Relaxed surfaces of Zr2AlN (P63/mmc)

Miller indices refer to the conventional cell with roughly a = 3.3 Å, c = 14.3 Å. A slab's termination, or an adsorbate's site, needn't be the most stable one. Unless it was free, the lattice is the bulk crystal's, which may come from another functional.

A (10-10) slab (8 Al, 8 N and 16 Zr atoms), relaxed in r2SCAN:
32
Lattice="3.2442 0 0 0 14.3983 0 0 0 27.1748" pbc="T T F"
Al 1.622 3.6 7.99
Zr 0 1.211 8.577
Zr 0 5.988 8.577
N 1.622 7.299 9.321
N 1.622 14.298 9.321
Zr 0 8.464 10.339
Zr 0 13.133 10.339
Al 0 3.6 10.385
Zr 1.622 1.291 11.248
Zr 1.622 5.908 11.248
Al 1.622 10.799 11.367
N 0 7.233 12.17
N 0 14.365 12.17
Al 1.622 3.6 13.103
Zr 1.622 8.467 13.163
Zr 1.622 13.13 13.163
Zr 0 1.268 14.012
Zr 0 5.931 14.012
Al 0 10.799 14.071
N 1.622 0.034 15.005
N 1.622 7.165 15.005
Al 0 3.6 15.808
Zr 0 8.49 15.927
Zr 0 13.107 15.927
Zr 1.622 1.265 16.836
Zr 1.622 5.934 16.836
Al 1.622 10.799 16.79
N 0 0.1 17.854
N 0 7.099 17.854
Zr 1.622 8.41 18.598
Zr 1.622 13.187 18.598
Al 0 10.799 19.185

A (10-11) slab (16 Al, 16 N and 32 Zr atoms), relaxed in r2SCAN:
64
Lattice="3.2442 0 0 0 29.3397 0 0 0 26.0303" pbc="T T F"
N 0 7.283 7.806
Zr 0 0.713 8.315
Al 1.622 3.13 8.269
Zr 1.622 15.45 8.334
Al 0 17.879 8.253
Zr 1.622 8.211 8.634
N 0 14.014 8.807
Zr 0 22.879 8.793
N 1.622 28.62 8.803
Zr 0 5.571 8.976
Zr 1.622 20.226 9.142
Zr 1.622 12.682 9.574
Zr 0 27.297 9.588
N 1.622 6.578 10.176
Al 0 10.256 10.194
N 0 21.264 10.294
Al 1.622 24.863 10.251
Al 0 2.773 10.579
Al 1.622 17.49 10.577
Zr 1.622 0.339 10.924
Zr 0 15.039 10.956
Zr 0 7.594 11.446
Zr 1.622 22.257 11.504
N 1.622 13.56 11.614
N 0 28.198 11.606
Zr 1.622 4.908 11.77
Zr 0 19.599 11.84
Zr 0 12.165 12.355
Zr 1.622 26.824 12.387
Al 1.622 9.694 12.797
Al 0 24.365 12.845
N 0 5.979 12.955
N 1.622 20.67 13.076
Al 1.622 2.284 13.185
Al 0 16.955 13.234
Zr 0 29.165 13.644
Zr 1.622 14.484 13.675
Zr 1.622 7.05 14.191
Zr 0 21.742 14.26
N 0 13.089 14.417
N 1.622 27.791 14.424
Zr 0 4.393 14.526
Zr 1.622 19.055 14.584
Zr 1.622 11.61 15.075
Zr 0 26.311 15.106
Al 0 9.159 15.453
Al 1.622 23.877 15.451
N 1.622 5.385 15.736
Al 0 1.786 15.779
Al 1.622 16.393 15.836
N 0 20.071 15.855
Zr 1.622 28.692 16.442
Zr 0 13.968 16.456
Zr 0 6.423 16.888
Zr 1.622 21.079 17.054
Zr 1.622 3.77 17.237
N 1.622 12.635 17.224
N 0 27.369 17.227
Zr 0 18.438 17.396
Zr 0 11.2 17.696
Zr 1.622 25.936 17.715
Al 1.622 8.77 17.778
Al 0 23.519 17.761
N 1.622 19.366 18.224

A (20-21) slab (16 Al, 16 N and 32 Zr atoms), relaxed in r2SCAN with the first 28 atoms held:
64
Lattice="3.2442 0 0 1.6221 28.9333 0 0 0 28.057" pbc="T T F"
Zr 1.622 19.769 11.694
Al 1.622 2.946 11.935
N 3.244 13.785 12.052
Al 1.622 24.623 12.168
Zr 1.622 7.8 12.409
Zr 3.244 0.544 12.642
N 3.244 20.95 12.751
Zr 1.622 12.422 12.86
Zr 3.244 5.166 13.093
Al 1.622 17.276 13.333
N 3.244 28.115 13.45
Al 3.244 10.02 13.566
Zr 1.622 22.131 13.807
Zr 3.244 14.875 14.04
N 1.622 6.347 14.149
Zr 1.622 26.752 14.258
Zr 3.244 19.496 14.491
Al 3.244 2.673 14.731
N 1.622 13.512 14.848
Al 3.244 24.35 14.964
Zr 3.244 7.528 15.205
Zr 1.622 0.272 15.438
N 1.622 20.677 15.547
Zr 3.244 12.149 15.656
Zr 1.622 4.893 15.889
Al 3.244 17.003 16.13
N 1.622 27.842 16.246
Al 1.622 9.747 16.363
Zr 3.244 5.731 7.752
Al 1.622 17.778 8.202
N 1.622 6.976 8.481
Zr 3.244 15.36 8.583
Zr 3.244 20.082 9.028
N 1.622 13.986 9.195
Al 3.244 3.119 9.399
Zr 3.244 8.056 9.598
Zr 1.622 0.754 9.947
N 1.622 21.309 9.895
Zr 3.244 12.727 10.086
Zr 1.622 5.447 10.307
Al 3.244 17.552 10.601
N 1.622 28.311 10.578
Al 1.622 10.291 10.851
Zr 3.244 22.371 11.015
Zr 1.622 15.173 11.26
N 3.244 6.66 11.354
Zr 3.244 27.06 11.463
Zr 3.244 21.887 16.59
Zr 1.622 14.575 16.825
N 3.244 6.043 16.977
Zr 3.244 26.451 17.04
Zr 1.622 19.263 17.276
Al 1.622 2.354 17.352
N 3.244 13.319 17.721
Al 1.622 24.082 17.695
Zr 1.622 7.208 17.884
Zr 1.622 28.877 18.204
Zr 1.622 11.95 18.34
N 3.244 20.331 18.389
Al 3.244 9.521 18.737
N 3.244 27.638 19.119
Zr 1.622 21.555 19.26
Zr 1.622 26.263 19.718
Al 3.244 23.848 20.101

A (21-30) slab (20 Al, 20 N and 40 Zr atoms), relaxed in r2SCAN:
80
Lattice="8.5834 0 0 0 14.3983 0 0 0 25.9732" pbc="T T F"
Zr 3.75 1.172 8.009
Zr 3.75 6.027 8.009
Al 2.111 3.6 8.135
N 5.379 7.323 8.321
N 5.379 14.275 8.321
Zr 7.146 8.451 8.578
Zr 7.146 13.146 8.578
Al 7.507 3.6 8.939
Zr 0.69 1.214 8.968
Zr 0.69 5.985 8.968
N 2.5 7.216 9.233
N 2.5 14.381 9.233
Al 4.505 3.6 9.539
Al 0.039 10.799 9.487
Zr 4.253 8.501 9.731
Zr 4.253 13.096 9.731
Zr 6.15 1.227 9.955
Zr 6.15 5.972 9.955
Al 5.975 10.799 9.979
N 7.975 7.251 10.239
N 7.975 14.347 10.239
Zr 1.248 8.45 10.657
Zr 1.248 13.147 10.657
Al 1.148 3.6 10.773
Zr 3.069 1.35 11.051
Zr 3.069 5.849 11.051
Al 3.04 10.799 11.197
N 4.894 7.224 11.395
N 4.894 14.374 11.395
Zr 6.78 8.523 11.724
Zr 6.78 13.074 11.724
Al 6.685 3.6 11.763
Zr 8.564 1.236 12.059
Zr 8.564 5.963 12.059
Al 0.116 10.799 12.277
N 1.84 0.028 12.458
N 1.84 7.171 12.458
Zr 3.662 8.437 12.85
Zr 3.662 13.161 12.85
Al 3.748 3.6 12.877
Zr 5.534 1.238 13.123
Zr 5.534 5.961 13.123
Al 5.449 10.799 13.096
N 7.357 7.227 13.515
N 7.357 14.371 13.515
Al 0.497 3.6 13.696
Zr 0.633 8.435 13.914
Zr 0.633 13.162 13.914
Zr 2.417 1.324 14.25
Zr 2.417 5.875 14.25
Al 2.511 10.799 14.21
N 4.302 0.025 14.578
N 4.302 7.174 14.578
Al 6.157 3.6 14.776
Zr 6.128 8.549 14.923
Zr 6.128 13.048 14.923
Al 8.048 10.799 15.2
Zr 7.948 1.251 15.316
Zr 7.948 5.948 15.316
N 1.221 0.052 15.734
N 1.221 7.148 15.734
Al 3.222 3.6 15.994
Zr 3.046 8.426 16.018
Zr 3.046 13.171 16.018
Zr 4.943 1.302 16.242
Zr 4.943 5.897 16.242
Al 4.691 10.799 16.435
Al 0.574 3.6 16.486
N 6.697 0.017 16.74
N 6.697 7.182 16.74
Zr 8.507 8.413 17.005
Al 1.69 10.799 17.034
Zr 8.507 13.184 17.005
Zr 2.051 1.252 17.395
Zr 2.051 5.947 17.395
N 3.817 0.124 17.653
N 3.817 7.076 17.653
Al 7.085 10.799 17.838
Zr 5.447 8.371 17.964
Zr 5.447 13.226 17.964
